Relaxed surfaces of Rb3V5Cs2Na2Ag8O20 (I-42m)

Miller indices refer to the conventional cell with roughly a = 5.8 Å, c = 37.1 Å. A slab's termination, or an adsorbate's site, needn't be the most stable one. Unless it was free, the lattice is the bulk crystal's, which may come from another functional.

A (001) slab (16 Ag, 4 Cs, 4 Na, 40 O, 6 Rb and 10 V atoms), relaxed in r2SCAN+rVV10 with the first 44 atoms held:
80
Lattice="8.2632 0 0 0 8.2632 0 0 0 34.9489" pbc="T T F"
O 2.725 0 12.63
O 5.538 0 12.63
O 1.406 4.132 12.63
O 6.857 4.132 12.63
Rb 0 0 13.63
V 4.132 0 13.63
V 0 4.132 13.63
Rb 4.132 4.132 13.63
O 4.132 1.406 14.63
O 0 2.725 14.63
O 0 5.538 14.63
O 4.132 6.857 14.63
Ag 2.066 2.066 15.439
Ag 6.197 2.066 15.439
Ag 2.066 6.197 15.439
Ag 6.197 6.197 15.439
O 1.409 0 16.255
O 6.855 0 16.255
O 2.723 4.132 16.255
O 5.54 4.132 16.255
V 0 0 17.249
V 4.132 4.132 17.249
Rb 4.132 0 17.294
Rb 0 4.132 17.294
O 0 1.413 18.241
O 4.132 2.719 18.241
O 4.132 5.544 18.241
O 0 6.851 18.241
Ag 2.066 2.066 19.07
Ag 6.197 2.066 19.07
Ag 2.066 6.197 19.07
Ag 6.197 6.197 19.07
O 2.732 0 19.983
O 5.531 0 19.983
O 1.4 4.132 19.983
O 6.863 4.132 19.983
Cs 0 0 21.015
V 4.132 0 21.003
V 0 4.132 21.003
Cs 4.132 4.132 21.015
O 4.132 1.373 22.021
O 0 2.759 22.021
O 0 5.505 22.021
O 4.132 6.89 22.021
Ag 6.197 2.066 8.851
Ag 6.197 6.197 8.851
O 1.194 0 8.979
O 2.938 4.132 8.979
O 6.626 0 9.052
O 5.769 4.132 9.052
Rb 3.762 0 9.899
Rb 0.37 4.132 9.899
V 8.182 0 9.995
V 4.213 4.132 9.995
O 0.011 1.419 10.994
O 4.121 2.712 10.994
O 4.121 5.551 10.994
O 0.011 6.844 10.994
Ag 6.197 2.066 11.816
Ag 6.197 6.197 11.816
Ag 2.066 2.066 11.931
Ag 2.066 6.197 11.931
Na 6.197 2.066 22.827
Na 6.197 6.197 22.827
Na 2.066 2.066 22.909
Na 2.066 6.197 22.909
O 6.82 0 23.747
O 5.575 4.132 23.747
O 1.312 0 23.881
O 2.82 4.132 23.881
V 8.143 0 24.795
V 4.251 4.132 24.795
O 8.153 1.424 25.811
O 4.242 2.707 25.811
O 4.242 5.556 25.811
O 8.153 6.839 25.811
Ag 6.197 2.066 25.93
Ag 6.197 6.197 25.93
Cs 3.216 0 26.056
Cs 0.916 4.132 26.056

A (100) slab (32 Ag, 8 Cs, 8 Na, 80 O, 12 Rb and 20 V atoms), relaxed in r2SCAN+rVV10 with the first 60 atoms held:
160
Lattice="5.843 0 0 0 37.1378 0 0 0 27.1422" pbc="T T F"
V 2.921 0 12.11
Ag 0 1.809 12.11
Rb 2.921 3.664 12.11
Ag 0 5.44 12.11
V 2.921 7.373 12.11
Na 0 9.284 12.11
Cs 2.921 11.184 12.11
Ag 0 13.129 12.11
V 2.921 14.95 12.11
Ag 0 16.76 12.11
Rb 2.921 18.569 12.11
Ag 0 20.378 12.11
V 2.921 22.188 12.11
Ag 0 24.009 12.11
Cs 2.921 25.954 12.11
Na 0 27.853 12.11
V 2.921 29.765 12.11
Ag 0 31.698 12.11
Rb 2.921 33.474 12.11
Ag 0 35.329 12.11
O 1.927 1 13.105
O 3.911 6.353 13.1
O 1.951 8.391 13.081
O 3.92 13.958 13.109
O 1.925 15.944 13.106
O 3.917 21.194 13.106
O 1.923 23.18 13.109
O 3.892 28.747 13.081
O 1.932 30.785 13.1
O 3.916 36.138 13.105
O 4.847 2.625 14.036
O 0.999 4.611 14.033
O 0.99 12.216 14.042
O 4.849 17.569 14.037
O 0.994 19.569 14.037
O 4.853 24.922 14.042
O 4.844 32.527 14.033
O 0.996 34.513 14.036
O 4.872 10.178 14.061
O 0.971 26.96 14.061
Rb 0 0 15.032
Ag 2.921 1.809 15.032
V 0 3.619 15.032
Ag 2.921 5.44 15.032
Cs 0 7.385 15.032
Na 2.921 9.284 15.032
V 0 11.196 15.032
Ag 2.921 13.129 15.032
Rb 0 14.905 15.032
Ag 2.921 16.76 15.032
V 0 18.569 15.032
Ag 2.921 20.378 15.032
Rb 0 22.233 15.032
Ag 2.921 24.009 15.032
V 0 25.942 15.032
Na 2.921 27.853 15.032
Cs 0 29.753 15.032
Ag 2.921 31.698 15.032
V 0 33.519 15.032
Ag 2.921 35.329 15.032
O 4.871 2.598 8.236
O 0.991 4.65 8.232
O 4.879 17.524 8.232
O 0.964 19.614 8.232
O 4.852 32.487 8.232
O 0.972 34.54 8.236
O 4.877 10.228 8.254
O 1.103 12.189 8.252
O 4.74 24.949 8.252
O 0.966 26.91 8.254
Cs 5.812 7.396 8.931
Cs 0.031 29.742 8.931
Rb 0 0 9.094
Rb 0.044 14.888 9.075
Rb 5.799 22.25 9.075
Ag 2.987 2.205 9.23
V 0.004 3.628 9.17
V 0.034 11.21 9.175
Ag 2.944 12.644 9.186
Ag 2.989 17.141 9.217
V 0 18.569 9.165
Ag 2.854 19.996 9.217
Ag 2.899 24.494 9.186
V 5.809 25.928 9.175
V 5.839 33.51 9.17
Ag 2.856 34.932 9.23
Ag 2.843 5.076 9.273
Na 3.006 9.586 9.329
Na 2.837 27.551 9.329
Ag 3 32.062 9.273
O 4.822 4.671 10.148
O 4.86 12.307 10.128
O 1.033 17.539 10.148
O 4.81 19.598 10.148
O 0.983 24.831 10.128
O 1.021 32.466 10.148
O 1.028 2.596 10.154
O 0.94 10.139 10.181
O 4.902 26.999 10.181
O 4.815 34.541 10.154
O 3.923 0.984 11.108
O 1.898 6.397 11.108
O 3.908 8.365 11.113
O 1.916 13.97 11.123
O 3.928 15.926 11.108
O 1.915 21.212 11.108
O 3.927 23.168 11.123
O 1.935 28.773 11.113
O 3.944 30.741 11.108
O 1.92 36.154 11.108
O 1.006 2.643 16.035
O 4.837 4.599 16.019
O 0.987 10.204 16.029
O 4.82 12.172 16.034
O 1.002 17.585 16.034
O 4.841 19.553 16.034
O 1.023 24.966 16.034
O 4.856 26.934 16.029
O 1.006 32.539 16.019
O 4.837 34.495 16.035
O 3.954 1.029 16.994
O 1.939 6.262 17.014
O 3.862 8.43 16.961
O 1.9 13.898 16.994
O 3.949 15.973 16.989
O 1.894 21.165 16.989
O 3.943 23.24 16.994
O 1.981 28.708 16.961
O 3.904 30.876 17.014
O 1.889 36.108 16.994
Na 0.084 8.983 17.814
Na 5.759 28.155 17.814
Ag 0.067 1.427 17.925
Ag 5.764 13.493 17.869
Ag 0.066 16.363 17.912
Ag 5.777 20.774 17.912
Ag 0.079 23.645 17.869
Ag 5.776 35.71 17.925
V 2.921 0 17.977
Ag 0.022 5.925 17.956
V 2.956 7.359 17.968
V 2.926 14.941 17.972
Rb 2.921 18.569 18.048
V 2.917 22.197 17.972
V 2.887 29.779 17.968
Ag 5.821 31.213 17.956
Rb 2.966 3.681 18.067
Rb 2.877 33.457 18.067
Cs 2.89 11.173 18.211
Cs 2.953 25.964 18.211
O 1.957 1.045 18.91
O 4.025 6.38 18.89
O 1.955 8.341 18.888
O 3.912 13.918 18.91
O 1.95 15.971 18.906
O 3.893 21.167 18.906
O 1.931 23.219 18.91
O 3.888 28.797 18.888
O 1.818 30.758 18.89
O 3.886 36.092 18.91

A (001) slab (8 Ag, 2 Cs, 2 Na, 20 O, 3 Rb and 5 V atoms), relaxed in r2SCAN+rVV10 with the first 22 atoms held:
40
Lattice="5.843 0 0 0 5.843 0 0 0 34.9489" pbc="T T F"
O 0.996 0.996 12.624
O 4.847 4.847 12.624
V 0 0 13.618
Rb 2.921 2.921 13.663
O 4.844 0.999 14.61
O 0.999 4.844 14.61
Ag 2.921 0 15.439
Ag 0 2.921 15.439
O 1.932 1.932 16.352
O 3.911 3.911 16.352
Cs 0 0 17.384
V 2.921 2.921 17.372
O 3.892 1.951 18.39
O 1.951 3.892 18.39
Na 2.921 0 19.284
Na 0 2.921 19.284
O 0.971 0.971 20.177
O 4.872 4.872 20.177
V 0 0 21.195
Cs 2.921 2.921 21.183
O 4.853 0.99 22.215
O 0.99 4.853 22.215
Ag 0 2.921 8.775
O 1.836 1.998 9.016
O 4.007 3.845 9.016
Rb 0 0 10.001
V 2.921 2.921 9.985
O 3.867 1.887 10.997
O 1.976 3.956 10.997
Ag 2.921 0 11.806
Ag 0 2.921 11.875
Ag 2.921 0 23.133
Ag 0 2.921 23.083
O 1.976 1.882 23.969
O 3.867 3.961 23.969
Rb 0 0 24.878
V 2.921 2.921 24.978
O 4.009 1.995 25.939
O 1.834 3.848 25.939
Ag 0 2.921 26.181

A (001) slab (8 Ag, 2 Cs, 2 Na, 20 O, 3 Rb and 5 V atoms), relaxed in r2SCAN+rVV10:
40
Lattice="5.843 0 0 0 5.843 0 0 0 34.9489" pbc="T T F"
Na 0 2.921 8.464
O 1.857 2.039 9.126
O 3.986 3.804 9.126
Cs 0 0 10.126
V 2.921 2.921 10.115
O 3.886 1.896 11.142
O 1.957 3.947 11.142
Ag 2.921 0 11.985
Ag 0 2.921 12.091
O 0.982 1.007 12.861
O 4.861 4.836 12.861
Rb 2.921 2.921 13.813
V 0 0 13.862
O 4.842 0.99 14.856
O 1.001 4.853 14.856
Ag 2.921 0 15.653
Ag 0 2.921 15.687
O 1.926 1.928 16.475
O 3.917 3.915 16.475
Rb 0 0 17.474
V 2.921 2.921 17.474
O 3.917 1.928 18.474
O 1.926 3.915 18.474
Ag 2.921 0 19.296
Ag 0 2.921 19.262
O 1.001 0.99 20.093
O 4.842 4.853 20.093
V 0 0 21.087
Rb 2.921 2.921 21.136
O 4.861 1.007 22.088
O 0.982 4.836 22.088
Ag 0 2.921 22.858
Ag 2.921 0 22.964
O 1.957 1.896 23.807
O 3.886 3.947 23.807
Cs 0 0 24.823
V 2.921 2.921 24.834
O 3.986 2.039 25.823
O 1.857 3.804 25.823
Na 0 2.921 26.485

A (001) slab (32 Ag, 8 Cs, 8 Na, 80 O, 12 Rb and 20 V atoms), relaxed in r2SCAN+rVV10 with the first 88 atoms held:
160
Lattice="8.2632 0 0 0 8.2632 0 0 0 53.5178" pbc="T T F"
V 0 0 17.249
V 4.132 4.132 17.249
Rb 4.132 0 17.294
Rb 0 4.132 17.294
O 0 1.413 18.241
O 4.132 2.719 18.241
O 4.132 5.544 18.241
O 0 6.851 18.241
Ag 2.066 2.066 19.07
Ag 6.197 2.066 19.07
Ag 2.066 6.197 19.07
Ag 6.197 6.197 19.07
O 2.732 0 19.983
O 5.531 0 19.983
O 1.4 4.132 19.983
O 6.863 4.132 19.983
Cs 0 0 21.015
V 4.132 0 21.003
V 0 4.132 21.003
Cs 4.132 4.132 21.015
O 4.132 1.373 22.021
O 0 2.759 22.021
O 0 5.505 22.021
O 4.132 6.89 22.021
Na 2.066 2.066 22.914
Na 6.197 2.066 22.914
Na 2.066 6.197 22.914
Na 6.197 6.197 22.914
O 1.373 0 23.808
O 6.89 0 23.808
O 2.759 4.132 23.808
O 5.505 4.132 23.808
V 0 0 24.826
Cs 4.132 0 24.814
Cs 0 4.132 24.814
V 4.132 4.132 24.826
O 0 1.4 25.846
O 4.132 2.732 25.846
O 4.132 5.531 25.846
O 0 6.863 25.846
Ag 2.066 2.066 26.759
Ag 6.197 2.066 26.759
Ag 2.066 6.197 26.759
Ag 6.197 6.197 26.759
O 2.719 0 27.588
O 5.544 0 27.588
O 1.413 4.132 27.588
O 6.851 4.132 27.588
Rb 0 0 28.535
Rb 4.132 4.132 28.535
V 4.132 0 28.58
V 0 4.132 28.58
O 4.132 1.409 29.574
O 0 2.723 29.574
O 0 5.54 29.574
O 4.132 6.855 29.574
Ag 2.066 2.066 30.39
Ag 6.197 2.066 30.39
Ag 2.066 6.197 30.39
Ag 6.197 6.197 30.39
O 1.406 0 31.199
O 6.857 0 31.199
O 2.725 4.132 31.199
O 5.538 4.132 31.199
V 0 0 32.199
Rb 4.132 0 32.199
Rb 0 4.132 32.199
V 4.132 4.132 32.199
O 0 1.406 33.198
O 4.132 2.725 33.198
O 4.132 5.538 33.198
O 0 6.857 33.198
Ag 2.066 2.066 34.008
Ag 6.197 2.066 34.008
Ag 2.066 6.197 34.008
Ag 6.197 6.197 34.008
O 2.723 0 34.824
O 5.54 0 34.824
O 1.409 4.132 34.824
O 6.855 4.132 34.824
V 4.132 0 35.818
V 0 4.132 35.818
Rb 0 0 35.863
Rb 4.132 4.132 35.863
O 4.132 1.413 36.81
O 0 2.719 36.81
O 0 5.544 36.81
O 4.132 6.851 36.81
Ag 6.197 2.066 8.844
Ag 6.197 6.197 8.844
O 1.195 0 8.987
O 2.936 4.132 8.987
O 6.625 0 9.057
O 5.77 4.132 9.057
Rb 3.755 0 9.925
Rb 0.377 4.132 9.925
V 8.182 0 10.001
V 4.213 4.132 10.001
O 0.011 1.418 11.002
O 4.121 2.713 11.002
O 4.121 5.55 11.002
O 0.011 6.845 11.002
Ag 6.197 2.066 11.795
Ag 6.197 6.197 11.795
Ag 2.066 2.066 11.982
Ag 2.066 6.197 11.982
O 5.512 0 12.62
O 6.883 4.132 12.62
O 2.697 0 12.667
O 1.434 4.132 12.667
V 4.131 0 13.641
Rb 8.219 0 13.63
V 0.001 4.132 13.641
Rb 4.176 4.132 13.63
O 4.143 1.405 14.642
O 8.252 2.727 14.642
O 8.252 5.537 14.642
O 4.143 6.858 14.642
Ag 2.066 2.066 15.418
Ag 2.066 6.197 15.418
Ag 6.197 2.066 15.468
Ag 6.197 6.197 15.468
O 1.403 0 16.247
O 2.729 4.132 16.247
O 6.849 0 16.263
O 5.546 4.132 16.263
Ag 6.197 2.066 37.616
Ag 6.197 6.197 37.616
Ag 2.066 2.066 37.678
Ag 2.066 6.197 37.678
O 6.908 0 38.507
O 5.487 4.132 38.507
O 1.442 0 38.64
O 2.689 4.132 38.64
Cs 4.205 0 39.546
Cs 8.19 4.132 39.546
V 8.255 0 39.6
V 4.14 4.132 39.6
O 8.207 1.388 40.591
O 4.188 2.743 40.591
O 4.188 5.52 40.591
O 8.207 6.875 40.591
Na 2.066 2.066 41.33
Na 2.066 6.197 41.33
Na 6.197 2.066 41.529
Na 6.197 6.197 41.529
O 2.7 0 42.277
O 1.431 4.132 42.277
O 5.456 0 42.449
O 6.939 4.132 42.449
V 4.012 0 43.34
V 0.12 4.132 43.34
O 4.02 1.425 44.357
O 0.112 2.707 44.357
O 0.112 5.557 44.357
O 4.02 6.838 44.357
Ag 2.066 2.066 44.463
Ag 2.066 6.197 44.463
Cs 7.338 0 44.643
Cs 5.057 4.132 44.643

A (100) slab (48 Ag, 12 Cs, 12 Na, 120 O, 18 Rb and 30 V atoms), relaxed in r2SCAN+rVV10 with the first 80 atoms held:
240
Lattice="5.843 0 0 0 37.1378 0 0 0 32.9852" pbc="T T F"
O 4.847 2.625 14.036
O 0.999 4.611 14.033
O 0.99 12.216 14.042
O 4.849 17.569 14.037
O 0.994 19.569 14.037
O 4.853 24.922 14.042
O 4.844 32.527 14.033
O 0.996 34.513 14.036
O 4.872 10.178 14.061
O 0.971 26.96 14.061
Rb 0 0 15.032
Ag 2.921 1.809 15.032
V 0 3.619 15.032
Ag 2.921 5.44 15.032
Cs 0 7.385 15.032
Na 2.921 9.284 15.032
V 0 11.196 15.032
Ag 2.921 13.129 15.032
Rb 0 14.905 15.032
Ag 2.921 16.76 15.032
V 0 18.569 15.032
Ag 2.921 20.378 15.032
Rb 0 22.233 15.032
Ag 2.921 24.009 15.032
V 0 25.942 15.032
Na 2.921 27.853 15.032
Cs 0 29.753 15.032
Ag 2.921 31.698 15.032
V 0 33.519 15.032
Ag 2.921 35.329 15.032
O 0.996 2.625 16.028
O 4.844 4.611 16.031
O 0.971 10.178 16.003
O 4.853 12.216 16.022
O 0.994 17.569 16.026
O 4.849 19.569 16.026
O 0.99 24.922 16.022
O 4.872 26.96 16.003
O 0.999 32.527 16.031
O 4.847 34.513 16.028
O 3.916 1 16.959
O 1.932 6.353 16.963
O 3.892 8.391 16.982
O 1.923 13.958 16.954
O 3.917 15.944 16.957
O 1.925 21.194 16.957
O 3.92 23.18 16.954
O 1.951 28.747 16.982
O 3.911 30.785 16.963
O 1.927 36.138 16.959
V 2.921 0 17.953
Ag 0 1.809 17.953
Rb 2.921 3.664 17.953
Ag 0 5.44 17.953
V 2.921 7.373 17.953
Na 0 9.284 17.953
Cs 2.921 11.184 17.953
Ag 0 13.129 17.953
V 2.921 14.95 17.953
Ag 0 16.76 17.953
Rb 2.921 18.569 17.953
Ag 0 20.378 17.953
V 2.921 22.188 17.953
Ag 0 24.009 17.953
Cs 2.921 25.954 17.953
Na 0 27.853 17.953
V 2.921 29.765 17.953
Ag 0 31.698 17.953
Rb 2.921 33.474 17.953
Ag 0 35.329 17.953
O 1.927 1 18.948
O 3.911 6.353 18.943
O 1.951 8.391 18.924
O 1.925 15.944 18.949
O 3.917 21.194 18.949
O 3.892 28.747 18.924
O 1.932 30.785 18.943
O 3.916 36.138 18.948
O 3.92 13.958 18.952
O 1.923 23.18 18.952
O 4.889 17.515 8.235
O 0.954 19.623 8.235
O 4.863 2.593 8.257
O 0.958 4.661 8.26
O 4.879 10.246 8.263
O 1.111 12.195 8.264
O 4.731 24.943 8.264
O 0.964 26.891 8.263
O 4.885 32.477 8.26
O 0.98 34.544 8.257
Cs 5.767 7.407 8.857
Cs 0.076 29.73 8.857
Rb 0 0 9.037
Rb 0.058 14.892 9.016
Rb 5.785 22.246 9.016
V 5.825 3.63 9.198
V 0.034 11.225 9.19
Ag 2.951 12.643 9.194
Ag 2.996 17.156 9.229
V 0 18.569 9.171
Ag 2.847 19.982 9.229
Ag 2.892 24.494 9.194
V 5.809 25.912 9.19
V 0.017 33.507 9.198
Ag 2.971 2.24 9.25
Ag 2.802 5.085 9.337
Na 2.991 9.637 9.333
Na 2.852 27.5 9.333
Ag 3.041 32.053 9.337
Ag 2.872 34.898 9.25
O 4.862 12.331 10.134
O 0.981 24.807 10.134
O 1.022 2.612 10.181
O 4.786 4.654 10.179
O 0.935 10.158 10.202
O 1.044 17.554 10.155
O 4.799 19.584 10.155
O 4.908 26.979 10.202
O 1.057 32.484 10.179
O 4.821 34.526 10.181
O 3.936 0.969 11.087
O 1.81 6.472 11.062
O 3.9 8.364 11.06
O 1.915 13.99 11.107
O 3.941 15.918 11.089
O 1.902 21.219 11.089
O 3.928 23.148 11.107
O 1.943 28.773 11.06
O 4.033 30.666 11.062
O 1.907 36.169 11.087
V 2.921 0 12.085
Ag 5.839 1.707 12.1
Ag 5.825 5.527 12.098
V 2.89 7.399 12.054
Na 5.839 9.225 12.085
Ag 0.004 13.263 12.098
V 2.926 14.96 12.096
Ag 0.004 16.657 12.082
Ag 5.839 20.48 12.082
V 2.917 22.178 12.096
Ag 5.839 23.875 12.098
Na 0.004 27.913 12.085
V 2.953 29.738 12.054
Ag 0.018 31.611 12.098
Ag 0.004 35.431 12.1
Rb 2.921 3.651 12.231
Cs 2.935 11.222 12.181
Rb 2.921 18.569 12.201
Cs 2.908 25.915 12.181
Rb 2.922 33.487 12.231
O 3.848 6.337 13.038
O 1.995 30.801 13.038
O 1.947 1.019 13.087
O 1.987 8.437 13.064
O 3.908 13.953 13.112
O 1.943 15.975 13.095
O 3.9 21.162 13.095
O 1.935 23.185 13.112
O 3.856 28.701 13.064
O 3.896 36.119 13.087
O 4.864 2.593 19.89
O 0.986 4.616 19.873
O 4.909 10.132 19.922
O 0.927 12.232 19.948
O 4.868 17.55 19.898
O 0.975 19.588 19.898
O 4.916 24.906 19.948
O 0.934 27.006 19.922
O 4.857 32.521 19.873
O 0.979 34.544 19.89
Rb 0 0 20.784
Cs 0.014 7.346 20.804
Rb 0 14.918 20.754
Rb 0 22.22 20.754
Cs 5.829 29.791 20.804
Ag 2.926 1.911 20.903
V 0.005 3.609 20.89
Ag 2.926 5.306 20.887
Na 2.917 9.344 20.9
V 5.811 11.17 20.932
Ag 2.903 13.042 20.887
Ag 2.917 16.862 20.885
V 0 18.569 20.901
Ag 2.926 20.276 20.885
Ag 2.939 24.096 20.887
V 0.032 25.968 20.932
Na 2.926 27.794 20.9
Ag 2.917 31.831 20.887
V 5.838 33.528 20.89
Ag 2.917 35.226 20.903
O 1.019 2.65 21.896
O 4.836 4.579 21.878
O 0.978 10.205 21.925
O 4.732 12.097 21.923
O 1.014 17.6 21.898
O 4.829 19.538 21.898
O 1.111 25.041 21.923
O 4.865 26.933 21.925
O 1.007 32.559 21.878
O 4.824 34.487 21.896
O 3.966 1.015 22.831
O 3.856 8.41 22.783
O 1.865 13.915 22.807
O 3.944 15.957 22.804
O 1.899 21.181 22.804
O 3.978 23.223 22.807
O 1.987 28.727 22.783
O 1.877 36.123 22.831
O 1.94 6.238 22.851
O 3.903 30.9 22.851
Ag 5.724 13.484 23.648
Ag 0.119 23.654 23.648
Na 0.07 8.932 23.652
Ag 0.049 16.329 23.735
Ag 5.794 20.808 23.735
Na 5.773 28.206 23.652
V 2.921 0 23.814
Ag 0.074 1.413 23.757
Ag 0.03 5.925 23.791
V 2.956 7.344 23.795
V 2.904 14.938 23.787
V 2.939 22.199 23.787
V 2.887 29.794 23.795
Ag 5.813 31.212 23.791
Ag 5.769 35.724 23.757
Rb 2.921 18.569 23.948
Rb 2.98 3.677 23.969
Rb 2.863 33.461 23.969
Cs 2.845 11.161 24.128
Cs 2.998 25.976 24.128
O 1.968 1.054 24.75
O 4.033 6.374 24.721
O 1.957 8.322 24.722
O 3.88 13.908 24.725
O 1.941 15.976 24.728
O 3.902 21.162 24.728
O 1.963 23.23 24.725
O 3.886 28.815 24.722
O 1.81 30.764 24.721
O 3.875 36.083 24.75
